Relaxed crystal structures

Ba2AgScO4 (P4/mmm), relaxed in HSE06:
{"group": "P4/mmm", "cell": {"a": 4.117, "c": 8.427}, "sites": [["Ag", "1a", 0, 0, 0], ["Ba", "2h", 0.5, 0.5, 0.2815], ["Sc", "1b", 0, 0, 0.5], ["O", "2e", 0, 0.5, 0.5], ["O", "2g", 0, 0, 0.2392]]}
